Relaxed structures: C2/m Sr2Ru3O10(100) on Pmmn Cu3Sn(001)

2 cells of Sr2Ru3O10(100) on 3 of Cu3Sn(001), with [010] along [010]; the film is strained by −1.2% and −1.8% in the plane and +1.3% along its normal. The learned potential PET-MAD placed the film on the substrate, for up to three pairs of terminations. DFT then relaxed up to 6 Å on each side of the interface, with the rest of the substrate held and the rest of the film rigid, and the same atoms of each slab alone.

The interface (54 Cu, 60 O, 18 Ru, 18 Sn and 12 Sr atoms), relaxed in r2SCAN+rVV10:
162
Lattice="0 5.4595 0 -12.8459 0 0 0 0 43.2" pbc="T T F"
Sn -10.706 0.001 7.105
Sn -6.424 0.001 7.105
Sn -2.142 0.001 7.105
Cu -10.705 2.728 7.508
Cu -6.423 2.728 7.508
Cu -2.141 2.728 7.508
Cu -12.844 1.388 8.028
Cu -8.562 1.388 8.028
Cu -4.28 1.388 8.028
Cu -8.564 4.071 8.031
Cu -4.282 4.071 8.031
Cu 0 4.071 8.031
Cu -10.705 1.312 9.552
Cu -6.423 1.312 9.552
Cu -2.141 1.312 9.552
Cu -10.705 4.147 9.552
Cu -6.423 4.147 9.552
Cu -2.141 4.147 9.552
Cu -8.565 0.001 10.173
Cu -4.283 0.001 10.173
Cu -0.001 0.001 10.173
Sn -12.844 2.73 10.407
Sn -8.562 2.73 10.407
Sn -4.28 2.73 10.407
Sn -10.705 0 11.911
Sn -6.423 0 11.911
Sn -2.141 0 11.911
Cu -10.705 2.73 12.096
Cu -6.423 2.73 12.096
Cu -2.141 2.73 12.096
Cu -8.564 1.378 12.789
Cu -4.282 1.378 12.789
Cu 0 1.378 12.789
Cu -8.564 4.081 12.789
Cu -4.282 4.081 12.789
Cu 0 4.081 12.789
Cu -10.705 1.351 14.274
Cu -6.423 1.351 14.274
Cu -2.141 1.351 14.274
Cu -10.705 4.108 14.274
Cu -6.423 4.108 14.274
Cu -2.141 4.108 14.274
Cu -8.555 0 14.931
Cu -4.229 0 14.925
Cu -0.042 -0.001 14.955
Sn -8.54 2.73 15.06
Sn -0.034 2.729 15.148
Sn -4.243 2.73 15.204
Sn -10.72 0.001 16.629
Sn -6.332 0.001 16.631
Cu -10.688 2.73 16.692
Cu -6.348 2.731 16.797
Sn -2.11 5.458 16.842
Cu -2.148 2.729 16.967
Cu -8.519 1.443 17.354
Cu -8.518 4.019 17.352
Cu -12.819 1.463 17.571
Cu -12.82 3.994 17.569
Cu -4.24 1.349 17.726
Cu -4.239 4.112 17.729
Cu -6.458 1.33 18.946
Cu -10.566 1.359 18.899
Cu -10.563 4.1 18.895
Cu -6.458 4.133 18.945
Cu -2.127 1.367 19.186
Cu -2.125 4.079 19.194
Cu -8.545 0.001 19.278
Cu -12.562 5.456 19.482
Sn -8.524 2.732 19.945
Cu -4.495 0.002 20.127
Sn -4.494 2.731 20.053
Sn -12.34 2.732 20.176
O -1.487 2.707 20.649
O -7.784 2.733 21.769
Sr -1.488 0.017 22.02
O -11.326 2.736 21.971
O -4.899 2.735 22.049
Sr -7.671 0.007 22.088
O -4.833 0.007 22.169
O -11.382 0.008 22.332
O -9.291 1.377 23.532
O -2.817 1.412 23.473
Ru -11.256 1.498 23.545
Ru -11.255 3.975 23.543
O -9.29 4.098 23.528
O -2.818 4.065 23.466
Ru -4.789 1.506 23.569
Ru -4.787 3.967 23.567
O -0.366 1.398 23.688
O -0.366 4.078 23.677
O -6.711 1.36 23.805
O -6.711 4.114 23.803
Ru -8.017 2.737 23.902
Ru -1.615 2.741 24.096
O -11.122 0.006 24.815
O -4.617 0.006 24.799
O -11.223 2.737 25.024
O -4.702 2.736 25.068
Sr -8.623 0.008 25.633
Sr -2.21 0.011 25.672
O -8.139 2.739 25.689
O -1.772 2.746 25.835
Sr -12.57 2.74 27.238
Sr -6.147 2.74 27.238
O -6.583 0.022 27.275
O -0.16 0.022 27.275
O -9.95 0.024 27.652
O -3.527 0.024 27.652
O -10.004 2.762 27.917
O -3.581 2.762 27.917
O -7.968 1.397 29.019
O -1.545 1.397 29.019
O -7.968 4.122 29.02
O -1.545 4.122 29.02
Ru -6.672 0.028 29.138
Ru -0.249 0.028 29.138
Ru -9.892 1.274 29.135
Ru -3.469 1.274 29.135
Ru -9.873 4.238 29.135
Ru -3.45 4.238 29.135
O -11.796 1.39 29.244
O -5.374 1.39 29.244
O -11.802 4.117 29.253
O -5.379 4.117 29.253
O -9.77 2.754 30.352
O -3.347 2.754 30.352
O -9.818 0.034 30.619
O -3.395 0.034 30.619
O -6.771 0.036 30.998
O -0.348 0.036 30.998
Sr -7.199 2.775 31.03
Sr -0.777 2.775 31.03
Sr -11.273 0.049 32.627
Sr -4.85 0.049 32.627
O -11.617 2.777 32.688
O -5.195 2.777 32.688
O -8.79 2.776 33.055
O -2.367 2.776 33.055
O -8.818 0.048 33.373
O -2.395 0.048 33.373
O -6.706 1.378 34.21
O -0.283 1.378 34.21
O -6.705 4.178 34.213
O -0.282 4.178 34.213
Ru -8.603 1.55 34.548
Ru -2.18 1.55 34.548
Ru -11.827 2.779 34.504
Ru -5.404 2.779 34.504
Ru -8.603 4.004 34.547
Ru -2.18 4.004 34.547
O -10.541 1.413 34.78
O -4.118 1.413 34.78
O -10.541 4.144 34.779
O -4.118 4.144 34.779
O -8.414 0.05 35.798
O -1.991 0.05 35.798
O -8.409 2.783 35.995
O -1.986 2.783 35.995
Sr -12.298 0.051 36.136
Sr -5.875 0.051 36.136
O -12.277 2.778 36.25
O -5.854 2.778 36.25

The strained slab of C2/m Sr2Ru3O10(100) alone (60 O, 18 Ru and 12 Sr atoms), relaxed in r2SCAN+rVV10:
90
Lattice="0 5.4595 0 -12.8459 0 0 0 0 28" pbc="T T F"
Sr -1.198 0.012 6.935
O -7.711 2.742 6.897
O -1.091 2.74 6.89
Sr -7.559 0.01 7.016
O -11.45 0.011 7.088
O -5.006 2.739 7.117
O -4.999 0.009 7.319
O -11.351 2.74 7.434
O -2.856 1.373 8.383
O -2.855 4.111 8.381
O -9.306 1.283 8.491
O -9.306 4.199 8.488
Ru -11.25 1.245 8.597
Ru -4.818 1.512 8.561
Ru -1.571 2.741 8.628
Ru -4.818 3.965 8.56
Ru -11.249 4.234 8.595
Ru -8.068 2.741 8.662
O -0.303 1.234 8.848
O -0.303 4.248 8.848
O -6.726 1.339 8.877
O -6.726 4.144 8.879
O -4.602 0.009 9.742
O -11.161 2.74 9.842
O -4.621 2.739 10.047
O -11.044 0.008 10.06
O -1.618 2.743 10.448
Sr -8.429 0.014 10.535
Sr -2.054 0.016 10.475
O -8.115 2.744 10.497
O -6.525 0.04 12.135
O -0.102 0.04 12.135
Sr -12.512 2.759 12.098
Sr -6.089 2.759 12.098
O -9.891 0.042 12.511
O -3.469 0.042 12.511
O -9.945 2.78 12.777
O -3.522 2.78 12.777
O -7.91 1.415 13.879
O -1.487 1.415 13.879
O -7.909 4.141 13.879
O -1.486 4.141 13.879
Ru -6.614 0.046 13.997
Ru -0.191 0.046 13.997
Ru -9.834 1.292 13.994
Ru -3.411 1.292 13.994
Ru -9.815 4.257 13.995
Ru -3.392 4.257 13.995
O -11.738 1.408 14.104
O -5.315 1.408 14.104
O -11.743 4.136 14.112
O -5.32 4.136 14.112
O -9.711 2.773 15.212
O -3.288 2.773 15.212
O -9.759 0.053 15.478
O -3.336 0.053 15.478
O -6.712 0.054 15.858
O -0.289 0.054 15.858
Sr -7.141 2.793 15.89
Sr -0.718 2.793 15.89
Sr -11.214 0.068 17.486
Sr -4.792 0.068 17.486
O -11.559 2.796 17.548
O -5.136 2.796 17.548
O -8.731 2.794 17.915
O -2.308 2.794 17.915
O -8.759 0.067 18.232
O -2.336 0.067 18.232
O -6.647 1.397 19.07
O -0.225 1.397 19.07
O -6.646 4.196 19.073
O -0.223 4.196 19.073
Ru -8.545 1.569 19.407
Ru -2.122 1.569 19.407
Ru -11.768 2.797 19.364
Ru -5.345 2.797 19.364
Ru -8.545 4.022 19.407
Ru -2.122 4.022 19.407
O -10.483 1.432 19.64
O -4.06 1.432 19.64
O -10.483 4.163 19.639
O -4.06 4.163 19.639
O -8.355 0.069 20.658
O -1.933 0.069 20.658
O -8.35 2.801 20.854
O -1.927 2.801 20.854
Sr -12.239 0.07 20.996
Sr -5.816 0.07 20.996
O -12.218 2.796 21.109
O -5.795 2.796 21.109
